Relaxed structures from a DFT study of a free-standing (010) film of 10 cation layers cut from β (C2/m) Ga2O3; indexed on a 12.2 × 3.0 × 5.8 Å cell, bare

They can include metastable forms, forms that only their symmetry keeps from distorting, and reference structures, such as a clean host or a free molecule. Many lattices were held, and may come from another functional. Learned potentials proposed many of the starting structures, and made any amorphous part.

A film (40 Ga and 60 O atoms), relaxed in r2SCAN+rVV10:
100
Lattice="5.8131 0 0 2.8975 11.8942 0 0 0 30.6" pbc="T T F"
O 4.088 4.162 6.984
O 4.654 7.731 6.981
Ga 4.372 5.947 7.301
O 2.552 1.832 8.522
Ga 3.132 3.817 8.501
O 2.894 5.827 8.525
O 5.845 6.068 8.528
Ga 5.606 8.079 8.5
O 6.185 10.064 8.522
Ga 2.92 0.001 8.762
O 1.605 3.816 9.914
Ga 5.855 4.888 9.875
Ga 2.88 7.007 9.873
O 7.13 8.08 9.913
O 4.381 0.022 9.955
O 4.313 3.835 10.039
O 4.421 8.061 10.036
O 4.354 11.873 9.953
Ga 1.488 1.9 10.136
Ga 7.247 9.995 10.136
Ga 4.413 1.087 11.454
O 6.011 1.972 11.525
Ga 3.068 4.088 11.502
O 5.865 5.895 11.463
O 2.867 6.001 11.462
Ga 5.664 7.808 11.501
O 2.723 9.924 11.526
Ga 4.319 10.81 11.453
O 2.825 2.064 11.563
O 5.908 9.832 11.562
O 4.335 0.057 13.003
O 1.625 3.894 13.007
O 4.237 3.994 13.034
Ga 5.848 4.878 12.998
Ga 2.883 7.018 12.996
O 4.494 7.902 13.033
O 7.106 8.002 13.006
O 4.396 11.84 13.002
Ga 1.403 1.883 13.064
Ga 7.327 10.014 13.064
Ga 4.372 1.08 14.535
O 5.98 1.97 14.548
Ga 3.005 4.068 14.53
O 5.869 5.9 14.537
O 2.862 5.997 14.537
Ga 5.725 7.829 14.529
O 5.951 9.836 14.55
O 2.75 9.926 14.547
Ga 4.357 10.817 14.534
O 2.779 2.06 14.55
O 7.135 8.007 16.049
O 4.32 0.05 16.063
Ga 1.371 1.882 16.071
O 1.596 3.889 16.051
O 4.209 3.979 16.052
Ga 5.816 4.87 16.066
Ga 2.915 7.027 16.065
O 4.523 7.917 16.052
Ga 7.361 10.015 16.071
O 4.412 11.847 16.062
Ga 2.974 4.066 17.537
Ga 5.759 7.83 17.536
Ga 4.342 1.071 17.604
O 5.952 1.955 17.567
O 2.752 2.055 17.594
O 5.856 5.893 17.597
O 2.879 6.004 17.597
O 5.982 9.841 17.593
O 2.781 9.941 17.566
Ga 4.391 10.824 17.602
O 1.555 3.884 19.038
O 7.183 8.011 19.036
O 4.327 0.053 19.139
Ga 1.31 1.861 19.098
O 4.183 3.977 19.074
Ga 5.78 4.863 19.146
Ga 2.958 7.034 19.146
O 4.556 7.918 19.075
Ga 7.426 10.035 19.099
O 4.41 11.842 19.136
Ga 2.896 4.048 20.464
Ga 5.847 7.847 20.464
O 5.882 2.112 20.564
O 5.816 5.926 20.647
O 2.927 5.969 20.645
O 2.861 9.781 20.561
Ga 4.34 1.059 20.728
O 2.778 2.132 20.688
O 5.965 9.763 20.685
Ga 4.402 10.835 20.724
Ga 1.466 5.948 21.838
O 1.496 0.12 22.072
Ga 1.255 2.131 22.099
O 1.833 4.117 22.078
O 6.912 7.779 22.077
Ga 7.493 9.762 22.099
O 7.255 11.772 22.075
Ga 2.919 11.892 23.299
O 6.118 1.782 23.619
O 2.636 10.108 23.616

A film (40 Ga and 60 O atoms), relaxed in r2SCAN+rVV10:
100
Lattice="5.8131 0 0 2.8975 11.8942 0 0 0 30.3" pbc="T T F"
O 5.174 8.457 7.011
O 5.257 11.327 7.057
Ga 4.232 9.903 7.441
O 2.601 9.872 8.129
O 3.029 5.745 8.245
O 6.008 5.664 8.282
Ga 5.629 7.403 8.347
Ga 2.866 0.38 8.447
O 2.431 2.21 8.425
Ga 2.853 4.026 8.679
Ga 2.821 6.889 9.644
O 4.24 0.006 9.678
O 7.088 8.009 9.708
Ga 7.619 9.96 9.746
O 1.486 0.114 9.786
Ga 5.707 4.885 9.846
O 4.433 7.832 9.807
O 4.213 3.811 10.001
Ga 1.402 1.974 10.102
O 1.486 3.892 10.072
O 5.98 9.839 11.236
Ga 4.333 1.017 11.255
O 2.824 5.986 11.318
Ga 5.677 7.859 11.298
O 2.82 9.983 11.318
Ga 4.432 10.879 11.252
O 5.906 1.942 11.438
O 5.798 5.925 11.384
O 2.779 2.052 11.479
Ga 3.004 4.082 11.517
O 4.306 0.035 12.833
Ga 2.896 7.038 12.829
O 4.497 7.944 12.847
O 7.118 8.029 12.813
Ga 7.355 10.008 12.808
O 4.407 11.848 12.838
O 1.582 3.883 12.946
Ga 5.822 4.892 12.9
Ga 1.354 1.873 12.97
O 4.219 3.994 12.975
Ga 5.714 7.842 14.346
O 2.738 9.941 14.338
Ga 4.34 1.067 14.376
O 5.945 1.961 14.436
O 2.757 2.061 14.437
O 5.858 5.916 14.426
O 2.85 6.01 14.38
O 5.944 9.84 14.35
Ga 4.35 10.813 14.355
Ga 2.982 4.075 14.467
Ga 7.338 10.022 15.837
O 4.308 0.062 15.924
Ga 5.808 4.866 15.947
Ga 2.883 7.014 15.929
O 4.488 7.908 15.867
O 7.113 8.007 15.866
O 4.401 11.863 15.877
Ga 1.36 1.895 15.956
O 1.589 3.893 15.953
O 4.196 3.994 15.965
Ga 5.711 7.819 17.333
O 2.763 9.941 17.327
O 5.939 9.829 17.357
Ga 4.366 10.839 17.402
Ga 4.356 1.091 17.474
O 5.957 1.997 17.456
O 2.765 2.082 17.49
Ga 3.001 4.061 17.496
O 5.867 5.9 17.465
O 2.85 5.983 17.472
O 7.137 7.999 18.824
Ga 7.362 10.029 18.786
O 4.451 7.889 18.866
O 4.343 11.872 18.919
O 4.285 0.039 18.986
Ga 1.325 1.912 19.003
O 4.28 4.037 18.985
O 1.628 3.892 19.066
Ga 5.893 4.932 19.051
Ga 2.878 6.964 19.05
Ga 5.761 7.921 20.201
O 5.845 9.839 20.231
O 2.758 9.759 20.302
O 5.896 1.885 20.495
O 5.845 6.061 20.518
Ga 4.252 10.833 20.456
O 2.737 2.062 20.594
Ga 3.269 4.013 20.558
O 2.785 5.952 20.628
Ga 4.284 0.942 20.659
Ga 7.212 9.974 21.625
Ga 7.224 6.328 21.858
O 6.79 8.158 21.878
Ga 1.281 1.457 21.955
O 4.553 11.612 22.021
O 7.387 11.693 22.059
O 4.065 3.922 22.174
Ga 5.696 3.959 22.862
O 0.832 2.516 23.289
O 6.715 5.386 23.251

A film (40 Ga and 60 O atoms), relaxed in r2SCAN+rVV10:
100
Lattice="5.8131 0 0 2.8975 11.8942 0 0 0 30.3" pbc="T T F"
O 3.472 0.56 7.038
O 3.495 3.431 7.024
Ga 4.467 2.001 7.443
O 6.093 2.057 8.138
O 5.668 6.161 8.236
O 2.691 6.237 8.28
Ga 3.049 4.493 8.356
O 6.256 9.7 8.418
Ga 5.83 11.537 8.435
Ga 5.836 7.881 8.666
Ga 5.864 5.016 9.636
O 1.549 0.013 9.654
O 1.6 3.903 9.713
Ga 1.074 1.957 9.757
O 4.255 4.073 9.812
Ga 2.985 7.015 9.847
O 7.196 11.8 9.792
O 4.479 8.092 9.993
O 7.205 8.015 10.062
Ga 7.289 9.935 10.084
O 2.709 2.068 11.232
Ga 4.363 10.898 11.227
Ga 4.259 1.034 11.264
O 5.872 1.929 11.329
Ga 3.016 4.041 11.311
O 5.868 5.912 11.312
O 2.893 5.975 11.384
O 2.789 9.974 11.415
Ga 5.695 7.816 11.498
O 5.914 9.857 11.468
Ga 1.336 1.907 12.832
O 1.58 3.87 12.819
Ga 5.798 4.847 12.815
O 4.393 11.886 12.8
O 4.291 0.077 12.859
O 4.195 3.948 12.859
Ga 2.875 6.993 12.908
O 7.119 8.017 12.93
Ga 7.34 10.046 12.936
O 4.477 7.897 12.956
Ga 4.367 10.861 14.334
Ga 4.355 1.113 14.389
O 5.968 1.986 14.376
O 2.752 2.067 14.372
Ga 2.994 4.038 14.387
O 5.846 5.861 14.372
O 2.837 5.956 14.427
Ga 5.725 7.803 14.421
O 5.941 9.85 14.407
O 2.76 9.97 14.39
O 4.322 0.084 15.927
Ga 1.361 1.906 15.91
O 1.603 3.877 15.925
O 4.201 3.958 15.921
Ga 5.814 4.831 15.909
O 4.493 7.869 15.908
O 7.125 7.989 15.89
Ga 7.341 10.037 15.877
O 4.416 11.883 15.87
Ga 2.885 6.977 15.963
O 2.776 9.943 17.341
O 5.973 1.997 17.439
O 5.877 5.867 17.438
Ga 5.727 7.792 17.361
O 5.948 9.822 17.368
Ga 4.379 10.846 17.39
Ga 4.371 1.098 17.484
O 2.775 2.075 17.479
Ga 3.019 4.036 17.466
O 2.859 5.951 17.497
O 7.153 7.982 18.829
Ga 7.372 10.023 18.799
O 4.464 7.864 18.881
O 4.359 11.865 18.913
O 4.3 0.033 18.987
Ga 1.339 1.904 18.988
O 4.295 4.015 18.97
Ga 5.909 4.91 19.034
O 1.646 3.876 19.066
Ga 2.89 6.94 19.069
Ga 5.777 7.904 20.212
O 5.86 9.824 20.234
O 2.774 9.748 20.304
O 5.912 1.872 20.486
Ga 3.28 3.988 20.543
O 5.869 6.039 20.506
Ga 4.268 10.825 20.451
O 2.753 2.042 20.586
O 2.805 5.931 20.643
Ga 4.303 0.929 20.664
Ga 7.23 9.958 21.63
Ga 1.302 1.452 21.944
Ga 7.235 6.302 21.862
O 6.809 8.138 21.879
O 4.561 11.603 22.017
O 7.397 11.677 22.063
O 4.072 3.89 22.163
Ga 5.699 3.945 22.858
O 0.855 2.513 23.276
O 6.699 5.383 23.26

A film (40 Ga and 60 O atoms), relaxed in r2SCAN+rVV10:
100
Lattice="5.8131 0 0 2.8975 11.8942 0 0 0 30.4" pbc="T T F"
O 5.115 11.728 7.018
Ga 4.305 10.473 8.029
O 2.786 9.676 8.338
Ga 3.065 0.587 8.39
O 2.847 5.861 8.361
O 5.788 5.965 8.36
O 5.858 9.504 8.436
O 2.477 2.335 8.475
Ga 5.733 7.706 8.749
Ga 2.845 4.139 8.784
O 1.57 0.078 9.742
O 4.32 0.087 9.652
Ga 7.401 9.934 9.718
Ga 5.714 5.022 9.899
Ga 2.87 6.901 9.853
Ga 1.416 1.988 10.115
O 1.426 3.931 10.099
O 4.223 3.924 10.062
O 4.421 7.849 10.104
O 7.154 7.952 10.068
Ga 4.35 0.993 11.304
O 2.697 10.11 11.323
Ga 4.363 10.875 11.289
O 5.923 9.866 11.406
O 5.938 1.9 11.457
O 2.795 2.059 11.483
O 2.837 5.945 11.492
O 5.807 5.926 11.522
Ga 3.039 4.062 11.621
Ga 5.695 7.864 11.551
O 4.283 0.077 12.911
Ga 7.336 10.047 12.876
O 4.394 11.853 12.888
Ga 1.351 1.862 13.033
O 1.594 3.85 13.021
Ga 5.834 4.864 13.007
Ga 2.886 7.022 12.981
O 4.472 7.949 13.035
O 7.122 8.039 12.977
O 4.24 3.943 13.084
O 2.723 9.979 14.41
Ga 4.35 10.826 14.42
Ga 4.343 1.077 14.467
O 5.953 1.959 14.512
O 2.751 2.051 14.521
O 5.859 5.899 14.53
O 2.847 5.978 14.514
Ga 5.719 7.841 14.499
O 5.938 9.852 14.465
Ga 2.992 4.048 14.572
Ga 7.338 10.033 15.923
O 4.309 0.073 16.017
Ga 1.357 1.887 16.044
O 4.486 7.896 15.999
O 7.12 8.004 15.977
O 4.4 11.862 15.958
O 1.593 3.879 16.053
O 4.203 3.971 16.073
Ga 5.812 4.851 16.053
Ga 2.883 6.998 16.053
O 2.762 9.943 17.414
Ga 5.718 7.813 17.453
O 5.942 9.826 17.458
Ga 4.369 10.837 17.483
Ga 4.359 1.088 17.574
O 5.96 1.992 17.55
O 2.766 2.074 17.59
Ga 3.005 4.047 17.602
O 5.872 5.89 17.569
O 2.854 5.967 17.591
O 7.145 7.991 18.928
Ga 7.367 10.026 18.878
O 4.456 7.878 18.982
O 4.349 11.864 19.006
O 4.291 0.034 19.083
Ga 1.328 1.902 19.098
O 4.287 4.026 19.091
O 1.633 3.882 19.17
Ga 5.9 4.922 19.156
Ga 2.884 6.953 19.166
Ga 5.772 7.914 20.31
O 5.854 9.832 20.331
O 2.765 9.756 20.393
Ga 4.262 10.826 20.545
O 5.903 1.875 20.592
O 5.855 6.052 20.622
O 2.744 2.051 20.693
Ga 3.275 3.998 20.664
O 2.792 5.939 20.741
Ga 4.291 0.934 20.758
Ga 7.225 9.969 21.721
Ga 1.288 1.449 22.05
Ga 7.229 6.317 21.968
O 6.806 8.151 21.98
O 4.556 11.603 22.113
O 7.392 11.687 22.159
O 4.071 3.905 22.28
Ga 5.701 3.952 22.967
O 0.852 2.515 23.382
O 6.706 5.388 23.364
